Relaxed structures from a DFT study of interstitial B in HfZrO4 (P-1)

They can include metastable forms and reference structures, such as a clean host or a free molecule. Learned potentials proposed many of the starting structures, and made any amorphous part.

A periodic cell (BHf12O48Zr12, charge +1), relaxed in HSE06:
73
Lattice="-6.0065 5.1987 -5.2178 -6.0416 -5.2094 -5.2139 -3.3502 0.0228 10.493" pbc="T T T"
O -8.578 -0.88 -7.046
Zr -10.275 0.213 -6.739
Hf -7.426 -2.392 -6.333
Hf -7.351 2.768 -6.318
O -9.105 1.729 -6.029
O -10.931 -1.285 -5.342
O -6.279 -3.984 -5.098
O -11.399 1.258 -5.09
O -6.383 1.302 -5.117
O -8.163 -1.735 -4.427
O -8.125 3.484 -4.439
Hf -4.809 -2.885 -4.131
Hf -9.852 -2.822 -4.114
Hf -9.814 2.371 -4.128
Zr -12.057 -0.221 -3.69
Zr -6.926 -0.231 -3.727
O -8.626 0.882 -3.393
O -5.318 -1.356 -2.74
O -10.478 -1.348 -2.715
O -5.351 3.843 -2.748
O -5.857 -3.867 -2.496
O -5.711 1.315 -2.517
O -10.936 1.364 -2.476
O -2.482 -0.891 -1.872
O -7.638 -0.882 -1.814
O -7.651 4.301 -1.785
O -12.703 -0.774 -1.727
Zr -9.358 0.212 -1.503
Zr -4.239 0.158 -1.464
Zr -14.423 0.237 -1.42
Hf -6.485 -2.395 -1.072
Hf -6.436 2.797 -1.084
O -8.194 -3.47 -0.776
O -8.155 1.698 -0.766
O -3.072 1.683 -0.834
O -4.897 -1.274 -0.106
O -10.021 -1.249 -0.077
O -10.505 1.298 0.146
O -5.369 1.255 0.131
O -7.199 -1.731 0.817
O -7.179 3.461 0.834
O -12.343 -1.753 0.877
Hf -8.919 -2.766 1.121
Hf -8.869 2.321 1.142
Zr -0.933 -0.251 1.52
Zr -11.15 -0.2 1.568
Zr -6.029 -0.211 1.562
O -2.626 0.88 1.83
O -7.774 -4.323 1.856
O -7.733 0.84 1.863
O -12.866 0.952 1.854
O -9.611 -1.351 2.539
O -4.432 -1.346 2.528
O -9.45 3.839 2.575
O -10.042 -3.869 2.795
O -4.925 1.348 2.771
O -10.075 1.355 2.754
O -6.742 -0.903 3.435
Zr -3.338 0.231 3.724
Zr -8.444 0.199 3.859
Hf -5.534 -2.387 4.123
Hf -5.561 2.84 4.163
O -7.366 1.941 4.327
O -7.269 -3.422 4.524
O -9.27 -1.369 5.142
O -4.034 -1.287 5.192
O -9.13 3.944 5.163
O -4.442 1.278 5.386
O -6.521 -1.337 6.017
B -7.26 -0.119 5.971
Hf -8.083 2.434 6.266
Zr -4.841 -0.194 6.866
O -6.769 0.79 6.937

A periodic cell (BHf12O48Zr12, net moment 1 μB), relaxed in HSE06:
73
Lattice="-6.0065 5.1987 -5.2178 -6.0416 -5.2094 -5.2139 -3.3502 0.0228 10.493" pbc="T T T"
O -8.53 -0.941 -7.03
Zr -10.267 0.17 -6.75
Hf -7.297 2.757 -6.239
O -9.084 1.749 -6.062
O -10.905 -1.334 -5.334
O -6.143 -3.879 -5.11
O -11.386 1.199 -5.095
O -6.239 1.234 -5.135
O -8.12 -1.774 -4.477
O -7.969 3.182 -4.264
Hf -9.858 -2.829 -4.098
Hf -9.803 2.34 -4.124
Zr -6.958 -0.255 -3.73
Zr -12.057 -0.248 -3.675
O -8.711 0.737 -3.443
O -10.483 -1.393 -2.707
O -5.383 -1.388 -2.747
O -5.29 3.829 -2.713
O -5.797 -3.882 -2.489
O -10.932 1.328 -2.46
O -5.927 1.351 -2.533
O -12.784 -0.905 -1.777
O -7.65 -0.923 -1.804
O -7.658 4.318 -1.82
O -2.526 -0.764 -1.71
Zr -4.448 0.141 -1.565
Zr -14.491 0.208 -1.459
Zr -9.352 0.194 -1.491
Hf -6.493 -2.463 -1.078
Hf -6.482 2.841 -1.121
O -2.814 1.48 -0.839
O -8.188 1.712 -0.789
O -8.198 -3.52 -0.734
B -2.285 0.132 -0.583
O -4.967 -1.358 -0.108
O -10.023 -1.288 -0.09
O -5.335 1.257 0.107
O -10.48 1.259 0.166
O -7.237 -1.743 0.83
O -7.21 3.481 0.801
O -12.322 -1.748 0.854
Hf -8.926 -2.833 1.126
Hf -8.927 2.387 1.123
Zr -0.98 -0.215 1.4
Zr -6.02 -0.25 1.53
Zr -11.146 -0.237 1.561
O -7.719 0.886 1.829
O -7.747 -4.337 1.858
O -12.84 0.858 1.864
O -2.596 0.973 1.892
O -4.43 -1.36 2.488
O -9.55 -1.338 2.534
O -9.628 3.873 2.55
O -4.932 1.329 2.742
O -10.048 -3.846 2.76
O -10.022 1.353 2.783
O -6.732 -0.891 3.439
Zr -8.432 0.238 3.734
Zr -3.339 0.205 3.711
Hf -5.557 -2.403 4.164
Hf -10.604 -2.34 4.166
Hf -5.564 2.81 4.166
O -7.243 -3.49 4.467
O -7.263 1.718 4.469
O -3.999 -1.273 5.134
O -9.106 -1.242 5.148
O -9.032 3.897 5.149
O -4.478 1.263 5.364
O -6.29 -1.719 6.102
Hf -8.001 -2.835 6.379
Hf -8.036 2.406 6.372
Zr -5.14 -0.173 6.738
O -6.886 0.87 7.085

A periodic cell (BHf12O48Zr12, charge -1), relaxed in HSE06:
73
Lattice="-6.0065 5.1987 -5.2178 -6.0416 -5.2094 -5.2139 -3.3502 0.0228 10.493" pbc="T T T"
O -8.588 -0.894 -7.016
Zr -10.282 0.213 -6.764
Hf -7.385 2.81 -6.401
Hf -7.399 -2.401 -6.309
O -9.145 1.756 -6.066
O -10.944 -1.275 -5.317
O -6.508 1.402 -5.164
O -6.261 -3.962 -5.105
O -11.415 1.24 -5.058
O -8.161 3.55 -4.46
O -8.132 -1.681 -4.411
Hf -9.816 -2.785 -4.078
Hf -9.797 2.365 -4.137
Zr -6.815 -0.139 -3.772
Zr -12.077 -0.238 -3.647
O -8.591 0.919 -3.376
O -4.937 -0.998 -3.069
O -10.466 -1.344 -2.679
O -5.399 3.902 -2.736
O -5.778 -3.64 -2.49
O -10.896 1.308 -2.47
O -5.822 1.387 -2.423
O -7.495 -0.914 -1.836
O -2.553 -0.825 -1.819
O -7.657 4.337 -1.788
O -12.767 -0.825 -1.74
Zr -14.545 0.208 -1.478
Zr -9.287 0.174 -1.513
Zr -4.258 0.261 -1.386
Hf -6.481 2.846 -1.049
Hf -6.577 -2.474 -0.943
O -8.248 -3.527 -0.71
O -8.134 1.676 -0.736
O -3.051 1.716 -0.728
O -4.975 -1.291 -0.151
O -9.999 -1.332 -0.084
O -10.409 1.147 0.095
O -5.361 1.271 0.198
O -12.345 -1.754 0.86
O -7.272 -1.756 0.904
O -7.211 3.455 0.865
Hf -9.027 -2.855 1.181
Hf -8.941 2.324 1.166
Zr -0.934 -0.207 1.488
Zr -11.153 -0.244 1.575
Zr -6.067 -0.225 1.582
O -7.778 -4.34 1.847
O -12.963 0.748 1.807
O -7.725 0.861 1.919
O -2.605 0.926 1.866
O -4.439 -1.359 2.474
O -9.566 3.832 2.527
O -9.622 -1.378 2.556
O -10.083 1.315 2.747
O -10.098 -3.878 2.779
O -4.939 1.348 2.779
O -6.683 -0.91 3.516
Zr -3.398 0.195 3.728
Zr -8.367 0.186 3.956
Hf -5.512 -2.477 4.166
Hf -5.583 2.838 4.19
O -7.319 -3.442 4.416
O -7.381 1.902 4.397
O -9.233 -1.35 5.124
O -3.971 -1.303 5.086
O -9.178 3.962 5.132
O -4.533 1.238 5.367
O -5.985 -2.188 6.202
Hf -7.936 -2.8 6.301
Hf -8.149 2.397 6.296
B -7.602 0.017 6.398
Zr -5.236 -0.278 6.714
O -6.83 1.032 7.2

A periodic cell (BHf12O48Zr12, charge +3), relaxed in DD-RSH-CAM:
73
Lattice="-6.0065 5.1987 -5.2178 -6.0416 -5.2094 -5.2139 -3.3502 0.0228 10.493" pbc="T T T"
O -8.558 -0.936 -7.069
Zr -10.233 0.189 -6.667
Hf -7.385 -2.434 -6.275
Hf -7.381 2.902 -6.238
O -9.079 1.727 -5.99
O -10.932 -1.265 -5.324
O -6.261 1.247 -5.201
O -6.283 -3.946 -5.083
O -11.371 1.267 -5.062
O -8.11 -1.72 -4.437
O -8.113 3.495 -4.386
Hf -9.823 -2.825 -4.12
Hf -4.824 -2.801 -4.142
Hf -9.818 2.395 -4.111
Zr -12.027 -0.214 -3.656
Zr -6.924 -0.214 -3.715
O -8.618 0.874 -3.396
O -10.467 -1.354 -2.709
O -5.357 -1.353 -2.726
O -5.318 3.856 -2.709
O -5.714 -3.888 -2.499
O -5.816 1.344 -2.516
O -10.892 1.339 -2.425
O -7.637 -0.908 -1.826
O -2.485 -0.801 -1.777
O -7.656 4.298 -1.791
O -12.75 -0.858 -1.747
Zr -9.292 0.156 -1.551
Zr -14.453 0.225 -1.454
Zr -4.239 0.209 -1.525
Hf -6.435 -2.398 -1.06
Hf -6.453 2.814 -1.085
O -3.07 1.725 -0.8
O -8.141 -3.499 -0.741
O -8.269 1.726 -0.734
O -10.026 -1.254 -0.084
O -4.907 -1.253 -0.111
O -5.393 1.28 0.133
O -10.769 1.357 0.326
O -12.358 -1.801 0.845
O -7.202 -1.68 0.825
O -7.174 3.493 0.82
Hf -8.858 -2.837 1.115
Hf -8.87 2.501 1.105
Zr -6.038 -0.171 1.531
B -11.567 1.894 1.507
Zr -11.122 -0.478 1.555
Zr -0.901 -0.229 1.563
O -12.674 1.013 1.793
O -7.704 -4.295 1.89
O -7.894 0.891 1.915
O -2.586 0.916 1.863
O -4.513 -1.325 2.488
O -10.523 1.672 2.527
O -9.563 -1.336 2.574
O -9.497 3.945 2.563
O -4.926 1.345 2.741
O -10.052 -3.843 2.766
O -6.728 -0.824 3.553
Zr -3.333 0.241 3.721
Zr -8.392 0.19 3.79
Hf -5.562 -2.398 4.086
Hf -5.559 2.799 4.138
O -7.334 -3.376 4.479
O -7.291 1.751 4.45
O -4.066 -1.254 5.134
O -9.12 -1.278 5.191
O -9.123 3.958 5.2
O -4.42 1.301 5.366
Hf -8.067 2.379 6.343
O -6.104 -2.028 6.354
Zr -5.06 -0.106 6.84
O -6.875 0.803 7.013

A periodic cell (BHf12O48Zr12, charge +2, net moment 1 μB), relaxed in DD-RSH-CAM:
73
Lattice="-6.0065 5.1987 -5.2178 -6.0416 -5.2094 -5.2139 -3.3502 0.0228 10.493" pbc="T T T"
O -11.067 -1.063 -8.303
O -8.531 -0.885 -7.067
Zr -10.265 0.228 -6.618
Hf -7.395 -2.417 -6.314
Hf -7.418 2.831 -6.344
O -9.084 1.692 -5.995
O -10.978 -1.291 -5.375
O -6.358 -3.896 -5.097
O -6.264 1.205 -5.105
O -11.384 1.269 -5.04
O -8.159 3.517 -4.457
O -8.175 -1.685 -4.447
Hf -9.848 -2.826 -4.118
Hf -9.843 2.411 -4.091
Zr -7.01 -0.24 -3.695
Zr -12.089 -0.203 -3.643
O -8.65 0.926 -3.338
O -10.509 -1.343 -2.709
O -5.408 -1.266 -2.738
O -5.733 -3.805 -2.465
O -5.802 1.5 -2.483
O -10.959 1.343 -2.423
O -7.506 4.295 -1.87
O -12.815 -0.922 -1.782
O -7.721 -0.909 -1.808
O -2.586 -0.88 -1.839
Zr -9.406 0.214 -1.486
Zr -4.257 0.237 -1.514
Zr -14.493 0.207 -1.394
Hf -6.486 -2.37 -1.07
Hf -6.558 2.749 -0.958
O -3.065 1.706 -0.764
O -8.163 -3.539 -0.727
O -8.209 1.682 -0.701
O -4.937 -1.265 -0.113
O -10.115 -1.293 -0.04
O -10.487 1.275 0.19
O -5.385 1.266 0.161
O -7.246 -1.702 0.814
O -12.578 -1.398 0.812
O -7.249 3.502 0.847
Hf -8.915 -2.862 1.143
B -13.497 -0.41 1.245
Hf -8.952 2.415 1.167
Zr -0.963 -0.189 1.447
Zr -10.949 -0.189 1.624
Zr -6.055 -0.228 1.554
O -12.882 0.763 1.785
O -7.749 -4.313 1.913
O -7.742 0.912 1.903
O -2.6 0.918 1.859
O -4.464 -1.33 2.52
O -9.636 3.863 2.524
O -9.528 -1.349 2.555
O -10.078 -3.853 2.778
O -10.054 1.333 2.788
O -4.89 1.357 2.772
O -6.755 -0.867 3.457
Zr -3.318 0.213 3.73
Zr -8.44 0.207 3.769
Hf -5.55 2.811 4.114
Hf -5.603 -2.383 4.193
O -7.344 -3.413 4.481
O -7.243 1.711 4.531
O -4.015 -1.255 5.13
O -9.248 3.864 5.088
O -9.173 -1.282 5.164
O -4.473 1.297 5.373
O -6.339 -1.723 6.093
Hf -8.113 -2.725 6.325
Hf -8.115 2.287 6.309
Zr -5.145 -0.189 6.783
O -6.845 0.952 7.097

A periodic cell (BHf12O48Zr12, charge +1), relaxed in DD-RSH-CAM:
73
Lattice="-6.0065 5.1987 -5.2178 -6.0416 -5.2094 -5.2139 -3.3502 0.0228 10.493" pbc="T T T"
O -8.59 -0.896 -7.064
Zr -10.268 0.214 -6.735
Hf -7.43 -2.391 -6.339
Hf -7.354 2.764 -6.319
O -9.089 1.703 -6.001
O -10.946 -1.284 -5.35
O -6.263 -3.989 -5.087
O -11.385 1.263 -5.079
O -6.366 1.306 -5.112
O -8.181 -1.71 -4.452
O -8.135 3.505 -4.459
Hf -4.805 -2.887 -4.123
Hf -9.85 -2.818 -4.115
Hf -9.807 2.373 -4.123
Zr -12.063 -0.22 -3.69
Zr -6.932 -0.232 -3.725
O -8.607 0.903 -3.371
O -5.369 3.847 -2.753
O -5.336 -1.355 -2.75
O -10.494 -1.344 -2.723
O -5.84 -3.868 -2.486
O -5.696 1.315 -2.507
O -10.918 1.363 -2.464
O -2.489 -0.905 -1.885
O -7.655 -0.905 -1.839
O -7.67 4.28 -1.807
O -12.722 -0.793 -1.749
Zr -9.349 0.214 -1.503
Zr -4.232 0.154 -1.467
Zr -14.421 0.238 -1.421
Hf -6.489 -2.393 -1.074
Hf -6.44 2.797 -1.087
O -8.175 -3.492 -0.758
O -3.062 1.666 -0.826
O -8.142 1.677 -0.743
O -4.903 -1.277 -0.118
O -10.032 -1.248 -0.089
O -5.355 1.257 0.139
O -10.489 1.3 0.156
O -7.213 -1.701 0.79
O -7.194 3.486 0.811
O -12.352 -1.732 0.86
Hf -8.913 -2.766 1.119
Hf -8.865 2.322 1.147
Zr -0.94 -0.251 1.524
Zr -11.155 -0.197 1.569
Zr -6.036 -0.211 1.564
O -2.612 0.903 1.849
O -7.751 -4.289 1.884
O -7.713 0.862 1.882
O -12.858 0.963 1.878
O -9.632 -1.36 2.526
O -4.447 -1.343 2.522
O -9.453 3.845 2.571
O -10.037 -3.88 2.801
O -4.91 1.349 2.778
O -10.064 1.354 2.758
O -6.759 -0.929 3.414
Zr -3.332 0.237 3.721
Zr -8.44 0.196 3.859
Hf -5.538 -2.392 4.12
Hf -5.567 2.846 4.161
O -7.358 1.928 4.348
O -7.26 -3.436 4.547
O -9.286 -1.366 5.138
O -4.055 -1.283 5.188
O -9.139 3.938 5.16
O -4.421 1.283 5.391
O -6.526 -1.329 6.021
B -7.249 -0.139 5.965
Hf -8.084 2.442 6.268
Zr -4.844 -0.193 6.865
O -6.786 0.773 6.918

A periodic cell (BHf12O48Zr12, net moment 1 μB), relaxed in DD-RSH-CAM:
73
Lattice="-6.0065 5.1987 -5.2178 -6.0416 -5.2094 -5.2139 -3.3502 0.0228 10.493" pbc="T T T"
O -8.539 -0.949 -7.05
Zr -10.266 0.168 -6.75
Hf -7.299 2.751 -6.238
O -9.079 1.729 -6.047
O -10.917 -1.338 -5.341
O -6.133 -3.88 -5.108
O -11.375 1.195 -5.084
O -6.229 1.237 -5.131
O -8.129 -1.759 -4.493
O -7.975 3.192 -4.285
Hf -9.855 -2.827 -4.095
Hf -9.802 2.337 -4.122
Zr -6.96 -0.253 -3.729
Zr -12.064 -0.249 -3.677
O -8.696 0.752 -3.421
O -5.389 -1.381 -2.751
O -10.498 -1.392 -2.717
O -5.303 3.832 -2.718
O -5.781 -3.878 -2.48
O -10.918 1.324 -2.45
O -5.923 1.348 -2.53
O -12.799 -0.923 -1.797
O -7.666 -0.945 -1.826
O -7.673 4.303 -1.84
O -2.518 -0.757 -1.706
Zr -4.445 0.136 -1.566
Zr -14.484 0.209 -1.459
Zr -9.348 0.192 -1.489
Hf -6.498 -2.464 -1.077
Hf -6.485 2.838 -1.125
O -2.803 1.476 -0.843
O -8.177 1.693 -0.77
O -8.186 -3.544 -0.714
B -2.286 0.151 -0.581
O -4.982 -1.364 -0.113
O -10.036 -1.29 -0.099
O -5.319 1.253 0.113
O -10.468 1.258 0.175
O -12.334 -1.729 0.834
O -7.253 -1.722 0.81
O -7.223 3.5 0.781
Hf -8.922 -2.833 1.129
Hf -8.923 2.388 1.126
Zr -0.986 -0.211 1.402
Zr -6.022 -0.252 1.53
Zr -11.153 -0.237 1.558
O -7.703 0.902 1.849
O -7.731 -4.319 1.879
O -12.83 0.871 1.882
O -2.586 0.983 1.903
O -4.444 -1.359 2.482
O -9.566 -1.334 2.526
O -9.64 3.88 2.543
O -10.032 -3.847 2.767
O -4.916 1.324 2.751
O -10.005 1.351 2.79
O -6.745 -0.91 3.419
Zr -8.428 0.238 3.734
Zr -3.335 0.203 3.712
Hf -5.561 -2.405 4.164
Hf -10.606 -2.336 4.162
Hf -5.569 2.807 4.165
O -7.23 -3.51 4.489
O -7.252 1.697 4.487
O -4.012 -1.274 5.126
O -9.119 -1.239 5.14
O -9.044 3.894 5.141
O -4.469 1.265 5.375
O -6.299 -1.703 6.09
Hf -7.998 -2.837 6.382
Hf -8.036 2.409 6.371
Zr -5.145 -0.169 6.738
O -6.878 0.879 7.097

A periodic cell (BHf12O48Zr12, charge -1), relaxed in DD-RSH-CAM:
73
Lattice="-6.0065 5.1987 -5.2178 -6.0416 -5.2094 -5.2139 -3.3502 0.0228 10.493" pbc="T T T"
O -8.601 -0.911 -7.035
Zr -10.278 0.213 -6.762
Hf -7.386 2.807 -6.401
Hf -7.403 -2.397 -6.31
O -9.136 1.736 -6.046
O -10.959 -1.275 -5.326
O -6.501 1.414 -5.157
O -6.246 -3.957 -5.09
O -11.408 1.246 -5.045
O -8.172 3.565 -4.477
O -8.139 -1.667 -4.431
Hf -9.809 -2.785 -4.081
Hf -9.794 2.364 -4.133
Zr -6.817 -0.133 -3.774
Zr -12.082 -0.237 -3.647
O -8.58 0.933 -3.357
O -4.942 -0.986 -3.079
O -10.478 -1.344 -2.689
O -5.412 3.913 -2.746
O -5.759 -3.638 -2.477
O -10.881 1.305 -2.458
O -5.811 1.39 -2.414
O -7.501 -0.929 -1.853
O -12.778 -0.843 -1.763
O -2.562 -0.838 -1.838
O -7.681 4.309 -1.817
Zr -14.541 0.207 -1.478
Zr -9.281 0.174 -1.511
Zr -4.249 0.258 -1.383
Hf -6.489 2.847 -1.054
Hf -6.581 -2.472 -0.942
O -8.236 -3.551 -0.691
O -8.121 1.655 -0.717
O -3.034 1.696 -0.713
O -4.986 -1.29 -0.161
O -10.007 -1.335 -0.096
O -10.396 1.148 0.104
O -5.343 1.27 0.202
O -12.352 -1.736 0.845
O -7.223 3.475 0.843
O -7.282 -1.739 0.888
Hf -9.026 -2.857 1.182
Hf -8.936 2.322 1.169
Zr -0.946 -0.209 1.483
Zr -11.155 -0.244 1.575
Zr -6.071 -0.224 1.58
O -12.945 0.77 1.832
O -7.766 -4.323 1.867
O -7.711 0.875 1.939
O -2.592 0.944 1.887
O -9.647 -1.383 2.542
O -4.458 -1.356 2.462
O -9.575 3.829 2.522
O -10.08 -3.88 2.792
O -10.067 1.309 2.752
O -4.926 1.345 2.786
O -6.699 -0.927 3.499
Zr -3.397 0.193 3.729
Zr -8.358 0.186 3.963
Hf -5.517 -2.479 4.166
Hf -5.585 2.839 4.188
O -7.311 -3.465 4.435
O -7.376 1.894 4.413
O -9.242 -1.342 5.116
O -3.986 -1.302 5.077
O -9.192 3.967 5.126
O -4.524 1.241 5.376
O -5.991 -2.176 6.182
Hf -7.933 -2.806 6.305
Hf -8.146 2.405 6.294
B -7.606 0.019 6.408
Zr -5.239 -0.278 6.713
O -6.835 1.031 7.205

A periodic cell (BHf12O48Zr12, charge +2, net moment 1 μB), relaxed in HSE06:
73
Lattice="-6.0065 5.1987 -5.2178 -6.0416 -5.2094 -5.2139 -3.3502 0.0228 10.493" pbc="T T T"
O -8.594 -0.864 -7.03
Zr -10.286 0.232 -6.731
Hf -7.431 -2.373 -6.339
Hf -7.378 2.791 -6.319
O -9.105 1.726 -6.002
O -10.945 -1.27 -5.319
O -6.302 -3.998 -5.115
O -11.419 1.256 -5.067
O -6.348 1.305 -5.112
O -8.158 -1.711 -4.429
O -8.145 3.498 -4.431
Hf -9.863 -2.792 -4.085
Hf -9.839 2.38 -4.122
Zr -6.977 -0.19 -3.765
Zr -12.073 -0.233 -3.66
O -8.64 0.897 -3.38
O -5.04 -1.078 -3.065
O -10.474 -1.337 -2.687
O -5.374 3.925 -2.732
O -5.845 -3.715 -2.491
O -10.932 1.353 -2.455
O -5.73 1.391 -2.477
O -7.518 -0.886 -1.847
O -2.502 -0.863 -1.837
O -7.682 4.316 -1.785
O -12.766 -0.856 -1.737
Zr -9.349 0.21 -1.489
Zr -14.467 0.204 -1.448
Zr -4.245 0.239 -1.399
Hf -6.462 2.832 -1.066
Hf -6.573 -2.45 -0.962
O -8.158 1.686 -0.75
O -3.075 1.721 -0.795
O -8.241 -3.494 -0.723
O -10.029 -1.258 -0.077
O -4.945 -1.281 -0.148
O -10.511 1.292 0.15
O -5.374 1.277 0.172
O -7.214 3.481 0.832
O -12.353 -1.751 0.901
O -7.25 -1.724 0.866
Hf -8.902 2.342 1.137
Hf -8.971 -2.785 1.166
Zr -0.978 -0.236 1.524
Zr -11.165 -0.194 1.568
Zr -6.059 -0.2 1.573
O -7.778 -4.314 1.878
O -12.883 0.932 1.861
O -7.748 0.871 1.887
O -2.641 0.909 1.855
O -9.635 -1.335 2.535
O -4.469 -1.339 2.517
O -9.503 3.852 2.558
O -10.078 -3.861 2.784
O -10.075 1.355 2.77
O -4.948 1.351 2.787
O -6.777 -0.903 3.45
Zr -3.383 0.219 3.731
Zr -8.475 0.213 3.816
Hf -5.563 -2.391 4.121
Hf -5.58 2.82 4.193
O -7.273 -3.478 4.514
O -7.33 1.801 4.463
O -9.252 -1.342 5.095
O -4.072 -1.288 5.18
O -9.145 3.926 5.165
O -4.475 1.277 5.399
O -6.542 -1.41 6.029
Hf -8.147 -2.922 6.307
Hf -8.097 2.473 6.324
B -7.47 -0.408 6.467
Zr -4.921 -0.183 6.842
O -6.852 0.777 6.998

A periodic cell (BHf12O48Zr12, charge +2, net moment 1 μB), relaxed in DD-RSH-CAM:
73
Lattice="-6.0065 5.1987 -5.2178 -6.0416 -5.2094 -5.2139 -3.3502 0.0228 10.493" pbc="T T T"
O -8.61 -0.885 -7.053
Zr -10.281 0.232 -6.733
Hf -7.436 -2.374 -6.343
Hf -7.379 2.787 -6.32
O -9.091 1.702 -5.978
O -10.959 -1.271 -5.329
O -6.285 -4 -5.106
O -11.408 1.258 -5.055
O -6.34 1.308 -5.102
O -8.177 -1.688 -4.455
O -8.158 3.517 -4.451
Hf -9.861 -2.794 -4.087
Hf -9.835 2.381 -4.118
Zr -6.987 -0.192 -3.773
Zr -12.08 -0.234 -3.66
O -8.626 0.913 -3.358
O -5.045 -1.057 -3.091
O -10.488 -1.335 -2.697
O -5.391 3.937 -2.739
O -5.823 -3.705 -2.479
O -5.713 1.401 -2.466
O -10.915 1.351 -2.445
O -7.523 -0.908 -1.87
O -2.511 -0.88 -1.852
O -12.78 -0.871 -1.757
O -7.701 4.294 -1.809
Zr -9.344 0.211 -1.486
Zr -14.465 0.204 -1.447
Zr -4.24 0.237 -1.403
Hf -6.468 2.833 -1.068
Hf -6.576 -2.455 -0.955
O -3.061 1.7 -0.779
O -8.225 -3.52 -0.698
O -8.146 1.665 -0.728
O -4.954 -1.283 -0.161
O -10.039 -1.26 -0.086
O -10.498 1.292 0.159
O -5.359 1.274 0.178
O -7.265 -1.702 0.849
O -7.229 3.501 0.814
O -12.364 -1.732 0.88
Hf -8.897 2.339 1.142
Hf -8.969 -2.785 1.169
Zr -0.986 -0.236 1.519
Zr -11.169 -0.194 1.568
Zr -6.065 -0.198 1.574
O -7.762 -4.291 1.904
O -12.87 0.947 1.88
O -7.731 0.891 1.91
O -2.624 0.932 1.877
O -9.652 -1.34 2.528
O -4.484 -1.335 2.51
O -9.512 3.857 2.551
O -10.069 -3.869 2.788
O -4.935 1.348 2.795
O -10.061 1.35 2.778
O -6.786 -0.919 3.437
Zr -3.379 0.221 3.73
Zr -8.466 0.213 3.823
Hf -5.563 -2.397 4.117
Hf -5.583 2.822 4.191
O -7.261 -3.491 4.535
O -7.324 1.793 4.479
O -9.266 -1.343 5.088
O -4.089 -1.286 5.177
O -9.156 3.92 5.159
O -4.463 1.278 5.408
O -6.552 -1.397 6.025
Hf -8.139 -2.922 6.312
Hf -8.098 2.477 6.323
B -7.469 -0.406 6.462
Zr -4.926 -0.183 6.843
O -6.856 0.769 6.996

A periodic cell (BHf12O48Zr12, atomic moments summing to 0.7 μB), relaxed in r2SCAN:
73
Lattice="-6.0065 5.1987 -5.2178 -6.0416 -5.2094 -5.2139 -3.3502 0.0228 10.493" pbc="T T T"
O -8.561 -0.837 -6.997
Zr -10.28 0.247 -6.713
Hf -7.414 -2.357 -6.315
Hf -7.342 2.805 -6.309
O -9.099 1.775 -6.018
O -10.94 -1.259 -5.315
O -6.314 -3.942 -5.087
O -11.402 1.304 -5.069
O -6.346 1.325 -5.09
O -8.177 -1.719 -4.393
O -8.116 3.481 -4.399
Hf -9.864 -2.788 -4.1
Hf -4.813 -2.847 -4.102
Hf -9.821 2.412 -4.108
Zr -12.068 -0.188 -3.664
Zr -6.938 -0.204 -3.698
O -8.661 0.904 -3.396
O -5.359 -1.353 -2.696
O -10.48 -1.334 -2.692
O -5.34 3.858 -2.721
O -5.878 -3.841 -2.474
O -10.957 1.409 -2.451
O -5.767 1.357 -2.494
O -7.656 -0.846 -1.778
O -2.464 -0.842 -1.788
O -7.641 4.34 -1.751
O -12.694 -0.724 -1.69
Zr -4.235 0.199 -1.462
Zr -9.374 0.256 -1.476
Zr -14.464 0.266 -1.418
Hf -6.488 -2.357 -1.064
Hf -6.451 2.827 -1.062
O -8.18 -3.433 -0.778
O -8.17 1.753 -0.753
O -3.086 1.758 -0.829
O -4.892 -1.253 -0.083
O -10.036 -1.202 -0.056
O -5.379 1.3 0.14
O -10.518 1.346 0.174
O -7.221 -1.685 0.795
O -12.337 -1.762 0.921
O -7.193 3.489 0.858
Hf -8.925 -2.726 1.139
Hf -8.898 2.376 1.176
Zr -0.939 -0.22 1.542
Zr -11.151 -0.163 1.593
Zr -6.032 -0.193 1.559
O -2.664 0.898 1.818
O -7.785 -4.277 1.851
O -12.909 0.94 1.859
O -7.739 0.892 1.861
O -4.426 -1.32 2.538
O -9.605 -1.315 2.552
O -9.445 3.856 2.589
O -10.046 -3.792 2.81
O -10.104 1.4 2.77
O -4.961 1.383 2.794
O -6.774 -0.972 3.38
Zr -3.356 0.268 3.75
Zr -8.398 0.228 3.869
Hf -5.555 -2.366 4.163
Hf -5.579 2.872 4.185
O -7.406 2.039 4.325
O -7.293 -3.406 4.538
O -9.276 -1.322 5.174
O -4.034 -1.247 5.173
O -9.135 3.975 5.198
O -4.409 1.385 5.388
B -7.072 -0.117 5.837
O -6.551 -1.486 6.119
Hf -8.082 2.465 6.304
Zr -4.923 -0.123 6.843
O -6.863 0.78 6.992
